Relaxed structures from a DFT study of the reaction O-H* + Si(nPr)(OMe)3 → O-Si(nPr)(OMe)2* + MeOH (first ligand exchange) on hydroxylated monoclinic HfO2(-111), with 2.3 terminal OH and 2.3 bridging OH per nm²

They can include metastable forms and reference structures, such as a clean host or a free molecule. Learned potentials proposed many of the starting structures, and made any amorphous part.

A slab (C6H28Hf36O81Si), relaxed in r2SCAN+rVV10 with the first 45 atoms held:
152
Lattice="11.8704 0 0 -4.9449 11.0328 0 0 0 30" pbc="T T F"
H 5.751 0.775 6.004
H 0.148 4.439 6
H 6.411 8.122 6.001
O 6.536 0.742 6.556
O 0.933 4.409 6.553
O 7.196 8.091 6.554
H 7.313 2.317 6.789
H 1.708 5.995 6.787
H -3.897 9.674 6.787
O 7.827 3.063 7.194
O 2.221 6.74 7.193
O -3.384 10.418 7.194
O 10.59 0.437 7.717
O 4.985 4.115 7.717
O -0.62 7.793 7.717
O 4.18 0.523 7.891
O -1.425 4.201 7.891
O 4.84 7.878 7.891
O 1.743 1.992 8.309
Hf 9.5 2.307 8.263
O 8.008 5.67 8.308
Hf 3.895 5.984 8.263
O 2.403 9.348 8.307
Hf -1.71 9.662 8.263
Hf 6.26 0.164 8.485
O 8.253 0.694 8.528
Hf 3.756 2.563 8.468
Hf 0.655 3.841 8.484
O 2.648 4.372 8.528
Hf -1.849 6.241 8.467
Hf 6.92 7.519 8.484
O -2.957 8.05 8.527
Hf 4.416 9.918 8.467
Hf 0.508 0.409 8.787
Hf 6.774 4.087 8.787
Hf 1.168 7.764 8.787
O 5.817 2.115 9.188
O 0.213 5.793 9.187
O 6.478 9.47 9.187
O -0.555 2.245 9.378
O 5.71 5.923 9.378
O 0.105 9.6 9.378
O 8.502 3.201 9.729
O 2.897 6.879 9.728
O -2.708 10.556 9.728
O 3.707 2.772 10.431
O -1.915 6.439 10.44
O 4.359 10.112 10.433
O 6.615 0.158 10.79
O 1 3.83 10.791
O 7.278 7.499 10.794
O 0.204 0.29 10.945
O 6.474 3.979 10.935
O 0.863 7.653 10.938
Hf 5.493 1.983 11.297
Hf -0.132 5.665 11.321
Hf 6.159 9.323 11.294
Hf 5.998 5.954 11.539
Hf 0.392 9.632 11.54
O 4.225 0.416 11.609
Hf -0.266 2.277 11.566
O -1.38 4.085 11.631
O 4.884 7.767 11.633
O 9.622 1.683 11.678
O 4.013 5.362 11.667
Hf 2.9 7.168 11.747
O -1.581 9.032 11.676
Hf -2.697 10.846 11.744
Hf 8.521 3.501 11.754
Hf 8.363 0.119 11.977
Hf 2.748 3.799 11.974
Hf -2.823 7.455 12.014
O 1.784 1.799 12.322
O 2.429 9.147 12.343
O 8.026 5.468 12.37
O 7.249 1.973 12.515
O 1.619 5.627 12.514
O -3.965 9.289 12.519
O 4.548 3.014 12.84
O 5.208 10.359 12.83
O -1.063 6.668 12.883
O -0.281 2.482 13.598
O 5.967 6.177 13.574
O 0.382 9.901 13.565
O 3.161 7.197 13.914
O -2.41 10.89 13.897
O 8.83 3.578 13.978
O 2.412 3.66 14.068
O -3.172 7.305 14.132
O 3.067 11.003 14.066
Hf 1.473 1.67 14.476
Hf 7.696 5.368 14.519
Hf 2.118 9.042 14.491
O 5.609 1.406 14.719
O 6.246 8.727 14.711
Hf 7.599 1.928 14.789
Hf 4.485 3.22 14.799
O -0.091 5.066 14.804
Hf 1.936 5.594 14.793
Hf -3.633 9.293 14.783
Hf 5.149 10.546 14.788
Hf -1.131 6.941 14.937
O 0.242 0.07 15.011
O 6.496 3.777 15.008
Hf 4.967 7.147 15.009
O 0.885 7.461 14.994
Hf -0.602 10.854 15.012
Hf -1.264 3.423 15.133
O 9.656 1.499 15.363
O 4.027 5.251 15.397
O -1.562 8.986 15.388
O 3.283 1.667 15.553
O 3.909 9.011 15.563
O 9.407 5.362 15.825
O 0.532 2.66 16.055
O 6.627 6.423 16.073
O 1.068 10.084 16.089
H 7.149 7.204 16.419
H 1.007 3.417 16.485
H 1.588 10.833 16.484
O 7.297 1.345 16.721
O 1.704 5 16.73
O 7.954 8.654 16.707
O -1.065 6.71 17.134
H 2.523 4.954 17.231
H -3.108 8.555 17.219
H 8.089 1.319 17.265
O 10.172 3.65 17.252
H 7.238 4.053 17.357
H 0.046 8.408 17.413
H 10.593 1.699 17.695
Si -1.946 5.33 17.688
H 7.763 6.476 18.04
C -0.182 7.499 17.964
C 10.559 2.653 18.216
H 0.724 6.93 18.159
H 5.453 5.495 18.294
C 7.309 4.403 18.389
C 8.253 5.608 18.475
H -0.331 2.885 18.624
H 5.266 3.818 18.834
C 5.905 4.703 18.896
H -0.681 7.733 18.904
H 9.819 2.623 19.015
H 7.724 3.561 18.957
O -0.947 5.22 19.044
H 8.414 5.867 19.527
H 5.919 5.033 19.938
C -1.251 4.899 20.373
H 9.672 4.357 20.484
H -0.457 4.268 20.784
H -1.316 5.805 20.987

A slab (C6H28Hf36O81Si), relaxed in r2SCAN+rVV10 with the first 45 atoms held:
152
Lattice="11.8704 0 0 -4.9449 11.0328 0 0 0 30" pbc="T T F"
H 5.751 0.775 6.004
H 0.148 4.439 6
H 6.411 8.122 6.001
O 6.536 0.742 6.556
O 0.933 4.409 6.553
O 7.196 8.091 6.554
H 7.313 2.317 6.789
H 1.708 5.995 6.787
H -3.897 9.674 6.787
O 7.827 3.063 7.194
O 2.221 6.74 7.193
O -3.384 10.418 7.194
O 10.59 0.437 7.717
O 4.985 4.115 7.717
O -0.62 7.793 7.717
O 4.18 0.523 7.891
O -1.425 4.201 7.891
O 4.84 7.878 7.891
O 1.743 1.992 8.309
Hf 9.5 2.307 8.263
O 8.008 5.67 8.308
Hf 3.895 5.984 8.263
O 2.403 9.348 8.307
Hf -1.71 9.662 8.263
Hf 6.26 0.164 8.485
O 8.253 0.694 8.528
Hf 3.756 2.563 8.468
Hf 0.655 3.841 8.484
O 2.648 4.372 8.528
Hf -1.849 6.241 8.467
Hf 6.92 7.519 8.484
O -2.957 8.05 8.527
Hf 4.416 9.918 8.467
Hf 0.508 0.409 8.787
Hf 6.774 4.087 8.787
Hf 1.168 7.764 8.787
O 5.817 2.115 9.188
O 0.213 5.793 9.187
O 6.478 9.47 9.187
O -0.555 2.245 9.378
O 5.71 5.923 9.378
O 0.105 9.6 9.378
O 8.502 3.201 9.729
O 2.897 6.879 9.728
O -2.708 10.556 9.728
O 3.707 2.772 10.432
O -1.915 6.439 10.44
O 4.359 10.112 10.433
O 6.615 0.158 10.789
O 1 3.83 10.792
O 7.278 7.499 10.795
O 0.204 0.29 10.946
O 6.473 3.979 10.936
O 0.863 7.653 10.939
Hf 5.493 1.983 11.297
Hf -0.132 5.664 11.32
Hf 6.158 9.324 11.294
Hf 5.997 5.954 11.538
Hf 0.392 9.632 11.54
O 4.225 0.416 11.609
Hf -0.267 2.276 11.566
O -1.381 4.084 11.63
O 4.884 7.767 11.635
O 9.622 1.683 11.676
O 4.012 5.362 11.665
Hf 2.899 7.169 11.747
O -1.581 9.032 11.676
Hf -2.696 10.845 11.744
Hf 8.52 3.499 11.754
Hf 8.362 0.12 11.979
Hf 2.749 3.799 11.974
Hf -2.824 7.454 12.014
O 1.785 1.798 12.321
O 2.428 9.148 12.345
O 8.025 5.468 12.37
O 7.247 1.971 12.516
O 1.619 5.627 12.513
O -3.965 9.288 12.52
O 4.551 3.014 12.844
O 5.209 10.362 12.831
O -1.064 6.667 12.883
O -0.282 2.48 13.597
O 5.963 6.17 13.574
O 0.384 9.905 13.566
O 3.158 7.198 13.914
O -2.409 10.888 13.898
O 8.826 3.571 13.973
O 2.414 3.661 14.068
O -3.172 7.302 14.132
O 3.067 11.005 14.069
Hf 1.475 1.669 14.473
Hf 7.695 5.363 14.515
Hf 2.118 9.043 14.491
O 5.612 1.407 14.73
O 6.245 8.729 14.706
Hf 7.599 1.93 14.799
Hf 4.487 3.222 14.802
O -0.088 5.067 14.8
Hf 1.936 5.595 14.792
Hf -3.632 9.29 14.784
Hf 5.15 10.548 14.788
Hf -1.133 6.934 14.934
O 0.245 0.069 15.013
O 6.499 3.779 15.029
Hf 4.965 7.15 15.004
O 0.882 7.463 14.995
Hf -0.603 10.853 15.014
Hf -1.263 3.423 15.134
O 9.659 1.501 15.367
O 4.024 5.253 15.398
O -1.561 8.985 15.388
O 3.283 1.667 15.551
O 3.909 9.013 15.563
O 9.411 5.338 15.81
O 0.539 2.662 16.047
O 6.624 6.438 16.064
O 1.067 10.081 16.095
H 7.149 7.216 16.428
H 1.01 3.419 16.481
H 1.587 10.828 16.491
O 7.315 1.354 16.736
O 1.697 5.013 16.734
O 7.955 8.634 16.706
O -1.106 6.709 17.138
H 2.518 4.967 17.231
H -3.105 8.516 17.211
H 8.121 1.295 17.256
O 10.221 3.651 17.262
H 0.134 8.322 17.387
H 10.55 1.686 17.708
Si -1.959 5.304 17.697
H 7.47 5.721 17.708
C -0.22 7.48 17.976
C 10.612 2.643 18.221
H 0.613 6.854 18.286
C 8.231 5.543 18.459
H -0.241 2.818 18.556
H 7.722 3.457 18.692
H -0.766 7.843 18.848
H 9.932 2.678 19.069
H 5.65 4.781 19.097
O -1.007 5.12 19.076
H 8.253 6.45 19.078
C 7.76 4.358 19.315
C 6.373 4.606 19.898
H 8.466 4.151 20.125
C -1.12 5.642 20.368
H 6.025 3.756 20.488
H 6.372 5.489 20.542
H -2.019 6.254 20.508
H -0.249 6.262 20.607
H -1.158 4.823 21.096

A slab (C6H28Hf36O81Si), relaxed in r2SCAN+rVV10 with the first 45 atoms held:
152
Lattice="11.8704 0 0 -4.9449 11.0328 0 0 0 30" pbc="T T F"
H 5.751 0.775 6.004
H 0.148 4.439 6
H 6.411 8.122 6.001
O 6.536 0.742 6.556
O 0.933 4.409 6.553
O 7.196 8.091 6.554
H 7.313 2.317 6.789
H 1.708 5.995 6.787
H -3.897 9.674 6.787
O 7.827 3.063 7.194
O 2.221 6.74 7.193
O -3.384 10.418 7.194
O 10.59 0.437 7.717
O 4.985 4.115 7.717
O -0.62 7.793 7.717
O 4.18 0.523 7.891
O -1.425 4.201 7.891
O 4.84 7.878 7.891
O 1.743 1.992 8.309
Hf 9.5 2.307 8.263
O 8.008 5.67 8.308
Hf 3.895 5.984 8.263
O 2.403 9.348 8.307
Hf -1.71 9.662 8.263
Hf 6.26 0.164 8.485
O 8.253 0.694 8.528
Hf 3.756 2.563 8.468
Hf 0.655 3.841 8.484
O 2.648 4.372 8.528
Hf -1.849 6.241 8.467
Hf 6.92 7.519 8.484
O -2.957 8.05 8.527
Hf 4.416 9.918 8.467
Hf 0.508 0.409 8.787
Hf 6.774 4.087 8.787
Hf 1.168 7.764 8.787
O 5.817 2.115 9.188
O 0.213 5.793 9.187
O 6.478 9.47 9.187
O -0.555 2.245 9.378
O 5.71 5.923 9.378
O 0.105 9.6 9.378
O 8.502 3.201 9.729
O 2.897 6.879 9.728
O -2.708 10.556 9.728
O 3.703 2.766 10.431
O -1.907 6.448 10.44
O 4.359 10.122 10.435
O 6.617 0.149 10.786
O 1.001 3.832 10.795
O 7.28 7.505 10.794
O 0.202 0.297 10.944
O 6.472 3.976 10.938
O 0.865 7.654 10.94
Hf 5.496 1.976 11.292
Hf -0.13 5.663 11.319
Hf 6.156 9.331 11.295
Hf 5.999 5.958 11.535
Hf 0.393 9.631 11.543
O 4.228 0.413 11.615
Hf -0.271 2.282 11.572
O -1.386 4.087 11.619
O 4.883 7.769 11.612
O 9.622 1.678 11.682
O 4.017 5.359 11.667
Hf 2.905 7.169 11.744
O -1.58 9.036 11.68
Hf -2.699 10.849 11.743
Hf 8.516 3.49 11.755
Hf 8.361 0.116 11.988
Hf 2.751 3.797 11.972
Hf -2.828 7.467 12.009
O 1.78 1.797 12.332
O 8.032 5.469 12.358
O 2.432 9.147 12.352
O 7.236 1.952 12.514
O 1.626 5.63 12.513
O -3.97 9.306 12.511
O 4.555 3.004 12.837
O 5.203 10.353 12.846
O -1.059 6.667 12.889
O -0.276 2.528 13.6
O 5.969 6.209 13.562
O 0.389 9.895 13.575
O 8.812 3.525 13.941
O 3.187 7.197 13.911
O -2.399 10.882 13.905
O 2.431 3.663 14.068
O -3.18 7.345 14.105
O 3.07 11.004 14.094
Hf 1.468 1.679 14.479
Hf 7.714 5.356 14.487
Hf 2.132 9.025 14.494
O 6.256 8.74 14.745
O 5.609 1.4 14.767
Hf 7.619 1.929 14.804
Hf 4.493 3.216 14.79
O -0.03 5.061 14.799
Hf 1.964 5.6 14.785
Hf -3.623 9.292 14.793
Hf 5.152 10.559 14.808
Hf -1.133 6.897 14.92
O 0.247 0.084 15
O 6.502 3.774 15.015
Hf 4.991 7.147 15.019
O 0.906 7.452 15.01
Hf -0.604 10.84 15.013
Hf -1.273 3.472 15.137
O 9.675 1.524 15.363
O 4.052 5.248 15.405
O -1.546 8.966 15.427
O 3.278 1.667 15.56
O 9.452 5.349 15.576
O 3.913 9.005 15.573
O 0.528 2.669 16.062
O 6.662 6.406 16.081
O 1.084 10.073 16.113
H 7.178 7.184 16.429
H 1.018 3.425 16.469
H 1.642 10.78 16.499
O 1.758 5.008 16.745
O 7.972 8.675 16.728
O 7.429 1.516 16.794
H 6.634 1.814 17.244
H 2.623 4.939 17.164
O -0.925 6.563 17.229
H -3.076 8.609 17.221
O -1.525 3.788 17.364
H 0.029 8.379 17.395
H 7.457 4.13 17.543
H 9.43 2.027 17.939
C -0.01 7.443 17.943
H -0.648 2.026 17.997
H 8.071 6.527 18.032
H 0.975 6.979 17.955
Si -1.672 5.313 18.083
C 10.319 2.594 18.209
H 5.684 5.656 18.362
C 7.503 4.516 18.565
C 8.474 5.702 18.618
H 0.801 4.046 18.886
H 5.429 4.026 18.999
C 6.099 4.891 19.02
H -0.372 7.604 18.958
H 7.88 3.695 19.184
H 10.29 2.894 19.255
O -0.851 5.179 19.49
H 8.558 6.067 19.648
C 0.455 4.669 19.714
H 1.159 5.495 19.835
H 6.103 5.28 20.041
H 0.439 4.082 20.633

A slab (C6H28Hf36O81Si), relaxed in r2SCAN+rVV10 with the first 45 atoms held:
152
Lattice="11.8704 0 0 -4.9449 11.0328 0 0 0 30" pbc="T T F"
H 5.751 0.775 6.004
H 0.148 4.439 6
H 6.411 8.122 6.001
O 6.536 0.742 6.556
O 0.933 4.409 6.553
O 7.196 8.091 6.554
H 7.313 2.317 6.789
H 1.708 5.995 6.787
H -3.897 9.674 6.787
O 7.827 3.063 7.194
O 2.221 6.74 7.193
O -3.384 10.418 7.194
O 10.59 0.437 7.717
O 4.985 4.115 7.717
O -0.62 7.793 7.717
O 4.18 0.523 7.891
O -1.425 4.201 7.891
O 4.84 7.878 7.891
O 1.743 1.992 8.309
Hf 9.5 2.307 8.263
O 8.008 5.67 8.308
Hf 3.895 5.984 8.263
O 2.403 9.348 8.307
Hf -1.71 9.662 8.263
Hf 6.26 0.164 8.485
O 8.253 0.694 8.528
Hf 3.756 2.563 8.468
Hf 0.655 3.841 8.484
O 2.648 4.372 8.528
Hf -1.849 6.241 8.467
Hf 6.92 7.519 8.484
O -2.957 8.05 8.527
Hf 4.416 9.918 8.467
Hf 0.508 0.409 8.787
Hf 6.774 4.087 8.787
Hf 1.168 7.764 8.787
O 5.817 2.116 9.188
O 0.213 5.793 9.187
O 6.478 9.47 9.187
O -0.556 2.245 9.378
O 5.71 5.923 9.378
O 0.104 9.6 9.378
O 8.502 3.201 9.728
O 2.897 6.879 9.728
O -2.708 10.556 9.728
O 3.699 2.763 10.434
O -1.905 6.444 10.432
O 4.357 10.122 10.439
O 6.619 0.146 10.792
O 1.009 3.825 10.784
O 7.268 7.509 10.796
O 0.206 0.299 10.94
O 6.47 3.976 10.942
O 0.866 7.654 10.937
Hf 5.498 1.974 11.293
Hf -0.114 5.654 11.293
Hf 6.139 9.34 11.315
Hf -0.268 2.276 11.543
Hf 0.393 9.633 11.536
O 4.224 0.414 11.614
O -1.379 4.091 11.618
Hf 5.995 5.959 11.57
O 4.882 7.765 11.624
O 9.629 1.681 11.677
Hf 8.509 3.494 11.746
O 4.018 5.354 11.674
O -1.589 9.038 11.669
Hf -2.7 10.848 11.747
Hf 2.911 7.167 11.754
Hf 8.379 0.115 12.006
Hf 2.756 3.793 11.979
Hf -2.853 7.475 11.978
O 8.041 5.476 12.339
O 1.773 1.792 12.354
O 2.426 9.143 12.36
O 7.239 1.95 12.508
O 1.63 5.626 12.505
O -3.977 9.309 12.515
O 4.549 3.003 12.84
O -1.051 6.687 12.84
O 5.209 10.349 12.879
O -0.273 2.538 13.573
O 5.979 6.197 13.603
O 0.362 9.885 13.567
O 8.801 3.526 13.909
O 3.205 7.18 13.934
O -2.412 10.879 13.918
O 2.424 3.654 14.081
O -3.177 7.34 14.075
O 3.082 11.024 14.1
Hf 1.469 1.679 14.501
Hf 7.732 5.355 14.486
Hf 2.108 9.03 14.488
O 5.59 1.387 14.737
O 0 5.075 14.736
Hf 7.587 1.93 14.806
Hf 4.495 3.203 14.799
Hf 1.994 5.6 14.791
Hf -1.111 6.889 14.8
O 6.247 8.74 14.795
Hf -3.634 9.281 14.792
Hf 5.134 10.577 14.897
O 0.248 0.1 15.007
Hf -1.265 3.485 15.013
O 6.507 3.761 15.012
O 0.9 7.447 15.015
Hf -0.607 10.824 15.027
Hf 4.994 7.157 15.123
O 9.661 1.605 15.414
O 4.057 5.21 15.423
O -1.556 8.923 15.414
O 3.869 9.015 15.528
O 3.255 1.661 15.58
O -2.329 5.343 15.56
O 0.413 2.729 16.103
O 6.777 6.348 16.072
O 1.059 10.067 16.087
H 0.926 3.486 16.488
H 7.266 7.102 16.481
H 1.591 10.811 16.485
O 7.296 1.314 16.73
O 1.701 5.052 16.749
O -3.866 8.71 16.759
H 2.527 4.949 17.229
H -3.01 8.628 17.19
O 5.328 10.293 17.233
H 11.156 1.114 17.332
H 8.089 1.184 17.258
O 4.752 7.516 17.395
H 4.883 5.483 17.609
H 1.975 7.741 17.738
H -4.622 10.793 17.835
C 11.192 0.182 17.885
Si 4.614 9.054 18.093
C 4.86 6.354 18.258
O 3.055 9.444 18.286
C 2.014 8.501 18.524
H 1.07 9.041 18.518
H 5.778 6.394 18.84
H 10.886 0.344 18.918
H 3.991 6.313 18.917
H 7.19 7.826 19.265
H 2.147 8.014 19.496
H 7.462 9.498 19.62
C 5.387 8.927 19.783
C 6.884 8.63 19.94
H 4.809 8.149 20.301
H 5.132 9.845 20.326
C 7.251 8.271 21.375
H -3.549 8.083 21.48
H 6.72 7.373 21.702
H 6.983 9.078 22.06

A slab (C5H24Hf36O80Si), relaxed in r2SCAN+rVV10 with the first 45 atoms held:
146
Lattice="11.8704 0 0 -4.9449 11.0328 0 0 0 30" pbc="T T F"
H 5.751 0.775 6.004
H 0.148 4.439 6
H 6.411 8.122 6.001
O 6.536 0.742 6.556
O 0.933 4.409 6.553
O 7.196 8.091 6.554
H 7.313 2.317 6.789
H 1.708 5.995 6.787
H -3.897 9.674 6.787
O 7.827 3.063 7.194
O 2.221 6.74 7.193
O -3.384 10.418 7.194
O 10.59 0.437 7.717
O 4.985 4.115 7.717
O -0.62 7.793 7.717
O 4.18 0.523 7.891
O -1.425 4.201 7.891
O 4.84 7.878 7.891
O 1.743 1.992 8.309
Hf 9.5 2.307 8.263
O 8.008 5.67 8.308
Hf 3.895 5.984 8.263
O 2.403 9.348 8.307
Hf -1.71 9.662 8.263
Hf 6.26 0.164 8.485
O 8.253 0.694 8.528
Hf 3.756 2.563 8.468
Hf 0.655 3.841 8.484
O 2.648 4.372 8.528
Hf -1.849 6.241 8.467
Hf 6.92 7.519 8.484
O -2.957 8.05 8.527
Hf 4.416 9.918 8.467
Hf 0.508 0.409 8.787
Hf 6.774 4.087 8.787
Hf 1.168 7.764 8.787
O 5.817 2.115 9.188
O 0.213 5.793 9.187
O 6.478 9.47 9.187
O -0.555 2.245 9.378
O 5.71 5.923 9.378
O 0.105 9.6 9.378
O 8.502 3.201 9.729
O 2.897 6.879 9.728
O -2.708 10.556 9.728
O 3.697 2.762 10.432
O -1.909 6.447 10.436
O 4.362 10.121 10.434
O 6.609 0.145 10.79
O 1.007 3.825 10.787
O 7.282 7.504 10.798
O 0.208 0.296 10.941
O 6.471 3.98 10.937
O 0.865 7.66 10.945
Hf 5.493 1.976 11.291
Hf -0.122 5.662 11.308
Hf 6.154 9.329 11.291
Hf -0.267 2.277 11.539
Hf 6 5.96 11.543
O 4.224 0.414 11.622
O -1.383 4.084 11.606
O 4.885 7.77 11.607
Hf 0.388 9.634 11.585
O 9.626 1.675 11.674
Hf 8.512 3.488 11.748
O 4.021 5.364 11.672
Hf 2.903 7.178 11.748
O -1.587 9.034 11.692
Hf -2.689 10.851 11.75
Hf 8.358 0.118 11.98
Hf 2.755 3.805 11.971
Hf -2.824 7.454 12.009
O 1.775 1.793 12.353
O 8.035 5.465 12.362
O 2.427 9.157 12.357
O 7.228 1.947 12.501
O 1.63 5.635 12.504
O -3.97 9.306 12.513
O 4.556 3.014 12.836
O 5.207 10.346 12.848
O -1.061 6.647 12.867
O -0.272 2.546 13.57
O 5.99 6.233 13.577
O 0.353 9.878 13.621
O 8.801 3.49 13.901
O 3.216 7.198 13.91
O -2.388 10.894 13.952
O 2.426 3.684 14.059
O -3.161 7.329 14.119
O 3.093 11.031 14.08
Hf 1.478 1.697 14.499
Hf 7.742 5.349 14.497
Hf 2.108 9.037 14.501
Hf -3.661 9.314 14.74
O 5.598 1.425 14.779
Hf 7.59 1.932 14.804
Hf 4.498 3.252 14.79
O 0.001 5.05 14.802
Hf 1.993 5.611 14.793
O 6.257 8.761 14.777
Hf 5.134 10.572 14.807
Hf -1.104 6.822 14.905
O 0.226 0.114 14.972
Hf -1.268 3.435 15.041
O 6.514 3.789 15
Hf 4.999 7.153 15.035
O 0.916 7.432 14.975
Hf -0.602 10.902 15.142
O 9.663 1.563 15.43
O 4.069 5.265 15.417
O -1.551 8.922 15.436
O 3.261 1.756 15.55
O 9.506 5.241 15.561
O 3.924 9.016 15.565
O 0.425 2.697 16.106
O 6.701 6.401 16.107
O 1.174 10.082 16.074
H 0.95 3.447 16.49
H 7.236 7.117 16.506
H 1.69 10.809 16.501
O 1.752 4.987 16.732
O -3.626 8.795 16.699
O 7.325 1.386 16.757
O -1.198 7.324 17.092
H 2.574 4.938 17.227
Si -2.06 8.84 17.219
O -1.35 10.474 17.15
H 8.137 1.355 17.27
H -0.216 5.656 17.757
H 4.957 0.77 17.946
C -0.98 6.345 18.117
C 3.975 0.353 18.188
H 3.242 1.159 18.245
H -1.908 5.81 18.33
H -0.615 6.829 19.022
C -2.361 8.809 19.092
H 7.468 9.457 19.124
H -0.904 10.868 19.142
H -3.287 10.787 19.151
H -2.7 7.798 19.344
C -3.453 9.783 19.553
H -1.449 8.953 19.686
C -3.567 9.864 21.07
H -4.375 10.529 21.382
H -3.759 8.877 21.5
H -2.639 10.237 21.514

A slab (C5H24Hf36O80Si), relaxed in r2SCAN+rVV10 with the first 45 atoms held:
146
Lattice="11.8704 0 0 -4.9449 11.0328 0 0 0 30" pbc="T T F"
H 5.751 0.775 6.004
H 0.148 4.439 6
H 6.411 8.122 6.001
O 6.536 0.742 6.556
O 0.933 4.409 6.553
O 7.196 8.091 6.554
H 7.313 2.317 6.789
H 1.708 5.995 6.787
H -3.897 9.674 6.787
O 7.827 3.063 7.194
O 2.221 6.74 7.193
O -3.384 10.418 7.194
O 10.59 0.437 7.717
O 4.985 4.115 7.717
O -0.62 7.793 7.717
O 4.18 0.523 7.891
O -1.425 4.201 7.891
O 4.84 7.878 7.891
O 1.743 1.992 8.309
Hf 9.5 2.307 8.263
O 8.008 5.67 8.308
Hf 3.895 5.984 8.263
O 2.403 9.348 8.307
Hf -1.71 9.662 8.263
Hf 6.26 0.164 8.485
O 8.253 0.694 8.528
Hf 3.756 2.563 8.468
Hf 0.655 3.841 8.484
O 2.648 4.372 8.528
Hf -1.849 6.241 8.467
Hf 6.92 7.519 8.484
O -2.957 8.05 8.527
Hf 4.416 9.918 8.467
Hf 0.508 0.409 8.787
Hf 6.774 4.087 8.787
Hf 1.168 7.764 8.787
O 5.817 2.115 9.188
O 0.213 5.793 9.187
O 6.478 9.47 9.187
O -0.555 2.245 9.378
O 5.71 5.923 9.378
O 0.105 9.6 9.378
O 8.502 3.201 9.729
O 2.897 6.879 9.728
O -2.708 10.556 9.728
O 3.697 2.762 10.432
O -1.908 6.447 10.436
O 4.361 10.121 10.433
O 6.609 0.145 10.79
O 1.008 3.826 10.787
O 7.282 7.503 10.798
O 0.208 0.297 10.94
O 6.471 3.98 10.937
O 0.865 7.66 10.945
Hf 5.493 1.976 11.291
Hf -0.122 5.662 11.309
Hf 6.153 9.329 11.29
Hf -0.267 2.277 11.54
Hf 6 5.96 11.543
O 4.225 0.414 11.623
O -1.384 4.084 11.606
O 4.884 7.77 11.607
Hf 0.388 9.634 11.587
O 9.627 1.675 11.676
Hf 8.512 3.488 11.749
O 4.021 5.364 11.673
Hf 2.902 7.178 11.749
O -1.587 9.034 11.694
Hf -2.688 10.852 11.75
Hf 8.358 0.117 11.98
Hf 2.755 3.804 11.971
Hf -2.824 7.454 12.009
O 1.775 1.793 12.353
O 8.035 5.464 12.362
O 2.427 9.157 12.358
O 7.228 1.946 12.5
O 1.63 5.635 12.504
O -3.97 9.307 12.51
O 4.556 3.013 12.835
O 5.207 10.346 12.847
O -1.061 6.646 12.868
O -0.271 2.549 13.569
O 5.991 6.234 13.577
O 0.353 9.877 13.623
O 8.801 3.489 13.9
O 3.215 7.198 13.91
O -2.386 10.895 13.952
O 2.427 3.684 14.059
O -3.162 7.329 14.119
O 3.094 11.031 14.08
Hf 1.479 1.698 14.5
Hf 7.742 5.349 14.496
Hf 2.108 9.037 14.503
Hf -3.659 9.317 14.735
O 5.598 1.424 14.778
Hf 7.591 1.932 14.804
Hf 4.499 3.251 14.79
O 0.003 5.052 14.809
Hf 1.994 5.611 14.795
O 6.257 8.762 14.776
Hf 5.135 10.573 14.806
Hf -1.105 6.822 14.907
O 0.225 0.117 14.966
Hf -1.267 3.435 15.041
O 6.514 3.789 14.999
Hf 4.999 7.154 15.036
O 0.917 7.432 14.985
Hf -0.6 10.901 15.146
O 9.663 1.563 15.429
O 4.072 5.266 15.415
O -1.551 8.919 15.435
O 3.262 1.755 15.554
O 9.505 5.239 15.558
O 3.925 9.016 15.565
O 0.425 2.696 16.106
O 6.701 6.402 16.108
O 1.179 10.084 16.074
H 0.951 3.444 16.493
H 7.234 7.119 16.509
H 1.689 10.813 16.506
O 1.764 4.983 16.733
O -3.63 8.815 16.695
O 7.321 1.392 16.757
O -1.227 7.312 17.094
H 2.592 4.929 17.219
Si -2.066 8.842 17.22
O -1.337 10.461 17.153
H 8.129 1.362 17.277
H -0.016 5.836 17.84
H 4.737 0.98 17.893
H -1.766 5.604 18.136
C -0.952 6.33 18.104
C 3.934 0.319 18.227
H 3.06 0.915 18.494
H 6.746 8.846 18.721
H 8.393 6.952 18.771
H -0.853 6.805 19.077
C -2.377 8.823 19.09
H -0.66 10.788 19.088
H -2.771 9.808 19.362
C -3.427 7.765 19.504
C 7.047 8.359 19.65
H -1.461 8.713 19.679
H 6.31 7.591 19.893
H -3.135 7.294 20.448
H 7.026 9.109 20.445
